Relaxed structures from a DFT study of As on Si's site next to Sb on Si's site in Si (Fd-3m)

They can include metastable forms, forms that only their symmetry keeps from distorting, and reference structures, such as a clean host or a free molecule. Many lattices were held, and may come from another functional. Learned potentials proposed many of the starting structures, and made any amorphous part.

A supercell with the defect (1 As, 1 Sb and 214 Si atoms), relaxed in r2SCAN:
216
Lattice="16.3327 0 0 0 0 16.3327 0 -16.3327 0" pbc="T T T"
Si 6.123 -15.652 0.68
Si 0.681 -15.65 0.682
Si 11.564 -15.648 0.687
Si 3.404 -12.933 0.682
Si 8.846 -12.929 0.681
Si 14.287 -12.925 0.688
Si 0.681 -10.195 0.694
Si 6.125 -10.209 0.68
Si 11.568 -10.208 0.681
Si 3.405 -7.489 0.677
Si 8.848 -7.487 0.68
Si 14.289 -7.484 0.679
Si 0.681 -4.765 0.678
Si 6.127 -4.766 0.677
Si 11.57 -4.765 0.683
Si 3.403 -2.042 0.678
Si 8.833 -2.041 0.694
Si 14.288 -2.042 0.682
Si 4.766 -14.29 2.041
Si 10.207 -14.287 2.046
Si 15.651 -14.289 2.041
Si 2.041 -11.568 2.039
Si 7.486 -11.569 2.041
Si 12.927 -11.567 2.046
Si 4.765 -8.848 2.04
Si 10.208 -8.847 2.041
Si 15.65 -8.843 2.042
Si 2.043 -6.129 2.036
Si 7.488 -6.126 2.04
Si 12.929 -6.128 2.04
Si 4.768 -3.404 2.036
Si 10.207 -3.401 2.039
Si 15.651 -3.405 2.038
Si 2.044 -0.68 2.037
Si 7.483 -0.678 2.044
Si 12.928 -0.679 2.042
Si 3.407 -15.654 3.398
Si 8.847 -15.652 3.404
Si 14.292 -15.653 3.403
Si 0.679 -12.925 3.399
Si 6.126 -12.932 3.402
Si 11.567 -12.928 3.408
Si 3.405 -10.213 3.4
Si 8.847 -10.209 3.403
Si 14.289 -10.208 3.403
Si 0.682 -7.496 3.393
Si 6.127 -7.489 3.4
Si 11.569 -7.488 3.401
Si 3.408 -4.77 3.394
Si 8.85 -4.766 3.4
Si 14.292 -4.77 3.397
Si 0.683 -2.045 3.396
Si 6.132 -2.044 3.395
Si 11.563 -2.041 3.399
Si 15.653 -6.145 4.744
Si 2.047 -3.408 4.749
Si 12.922 -3.409 4.748
Si 4.78 -0.681 4.747
Si 2.046 -14.283 4.75
Si 7.487 -14.29 4.761
Si 12.932 -14.292 4.766
Si 4.766 -11.571 4.761
Si 10.207 -11.568 4.767
Si 15.65 -11.57 4.765
Si 2.043 -8.853 4.759
Si 7.487 -8.848 4.762
Si 12.929 -8.848 4.761
Si 4.767 -6.128 4.76
Si 10.209 -6.127 4.761
Si 7.491 -3.404 4.759
Si 10.21 -0.678 4.766
Si 15.656 -0.685 4.759
Si 6.129 -15.654 6.121
Si 11.572 -15.651 6.13
Si 0.693 -15.65 6.105
Si 3.404 -12.932 6.123
Si 8.845 -12.933 6.123
Si 14.288 -12.932 6.131
Si 0.68 -10.21 6.124
Si 6.127 -10.213 6.123
Si 11.57 -10.207 6.124
Si 3.408 -7.497 6.119
Si 8.85 -7.489 6.123
Si 14.292 -7.492 6.12
Si 0.697 -4.803 6.087
Si 6.134 -4.77 6.119
Si 11.569 -4.767 6.123
Si 3.434 -2.058 6.093
Si 14.288 -2.059 6.101
Si 8.849 -2.042 6.124
Si 15.618 -3.495 7.395
Si 2.121 -0.649 7.406
Si 4.777 -14.283 7.481
Si 10.204 -14.285 7.487
Si 15.674 -14.291 7.478
Si 2.044 -11.57 7.484
Si 7.489 -11.568 7.486
Si 12.923 -11.566 7.489
Si 4.769 -8.853 7.484
Si 15.651 -8.851 7.484
Si 10.206 -8.849 7.486
Si 2.048 -6.141 7.479
Si 7.492 -6.129 7.485
Si 12.921 -6.14 7.48
Si 4.778 -3.409 7.48
Si 10.21 -3.405 7.483
Si 7.49 -0.68 7.484
Si 12.934 -0.705 7.474
Si 3.422 -15.649 8.835
Si 8.846 -15.65 8.847
Si 14.194 -15.557 8.791
Si 6.128 -12.925 8.849
Si 11.517 -12.883 8.849
Si 3.403 -10.21 8.847
Si 8.833 -10.195 8.846
Si 14.287 -10.208 8.848
Si 0.683 -7.494 8.845
Si 6.134 -7.496 8.845
Si 11.563 -7.491 8.848
Si 3.441 -4.803 8.83
Si 8.849 -4.765 8.847
Si 14.286 -4.787 8.832
Si 6.132 -2.045 8.845
Si 11.56 -2.037 8.85
Si 0.676 -12.92 8.851
Sb 0.549 -1.932 8.979
Si 2.05 -14.291 10.186
Si 7.486 -14.289 10.209
Si 12.871 -14.234 10.206
Si 4.762 -11.57 10.21
Si 15.643 -11.564 10.217
Si 10.178 -11.539 10.214
Si 2.043 -8.851 10.209
Si 7.485 -8.844 10.209
Si 12.928 -8.846 10.209
Si 4.784 -6.145 10.207
Si 10.211 -6.12 10.21
Si 15.656 -6.129 10.204
Si 2.133 -3.496 10.242
Si 7.49 -3.405 10.209
Si 12.936 -3.407 10.183
Si 4.769 -0.685 10.204
Si 10.202 -0.672 10.214
As 15.012 -0.026 10.848
Si 6.124 -15.653 11.568
Si 11.56 -15.647 11.575
Si 3.397 -12.932 11.572
Si 8.84 -12.925 11.573
Si 14.284 -12.926 11.576
Si 0.68 -10.208 11.573
Si 6.124 -10.208 11.571
Si 11.564 -10.202 11.573
Si 3.407 -7.492 11.568
Si 8.849 -7.484 11.571
Si 14.292 -7.486 11.568
Si 0.695 -4.788 11.574
Si 6.13 -4.77 11.568
Si 11.575 -4.755 11.571
Si 3.427 -2.059 11.572
Si 8.846 -2.042 11.572
Si 0.736 -15.557 11.665
Si 14.201 -2.088 11.659
Si 4.761 -14.292 12.928
Si 10.199 -14.288 12.931
Si 2.038 -11.566 12.937
Si 7.482 -11.567 12.933
Si 12.928 -11.56 12.931
Si 4.766 -8.848 12.931
Si 10.207 -8.842 12.933
Si 15.651 -8.846 12.932
Si 2.048 -6.14 12.939
Si 7.488 -6.128 12.931
Si 12.933 -6.121 12.927
Si 4.779 -3.409 12.938
Si 10.205 -3.399 12.936
Si 15.677 -3.407 12.924
Si 2.053 -0.705 12.926
Si 7.486 -0.679 12.932
Si 15.654 -14.234 12.989
Si 12.87 -0.684 12.99
Si 3.397 -15.651 14.287
Si 8.84 -15.648 14.296
Si 14.285 -15.647 14.3
Si 0.679 -12.883 14.343
Si 6.119 -12.928 14.293
Si 11.569 -12.93 14.291
Si 3.403 -10.207 14.29
Si 8.847 -10.208 14.292
Si 14.287 -10.202 14.296
Si 0.679 -7.491 14.297
Si 6.126 -7.488 14.291
Si 11.568 -7.48 14.292
Si 3.405 -4.767 14.291
Si 8.845 -4.765 14.29
Si 14.289 -4.755 14.285
Si 0.678 -2.037 14.3
Si 6.129 -2.041 14.297
Si 11.521 -2.041 14.339
Si 15.65 -6.12 15.649
Si 2.04 -14.285 15.655
Si 7.481 -14.287 15.653
Si 12.929 -14.288 15.661
Si 4.76 -11.568 15.653
Si 10.209 -11.569 15.651
Si 15.646 -11.539 15.682
Si 2.041 -8.849 15.654
Si 7.486 -8.847 15.652
Si 12.927 -8.842 15.653
Si 4.766 -6.127 15.651
Si 10.207 -6.121 15.653
Si 2.044 -3.405 15.65
Si 7.489 -3.401 15.654
Si 12.924 -3.399 15.655
Si 4.761 -0.678 15.65
Si 10.179 -0.671 15.681
Si 15.646 -0.672 15.658
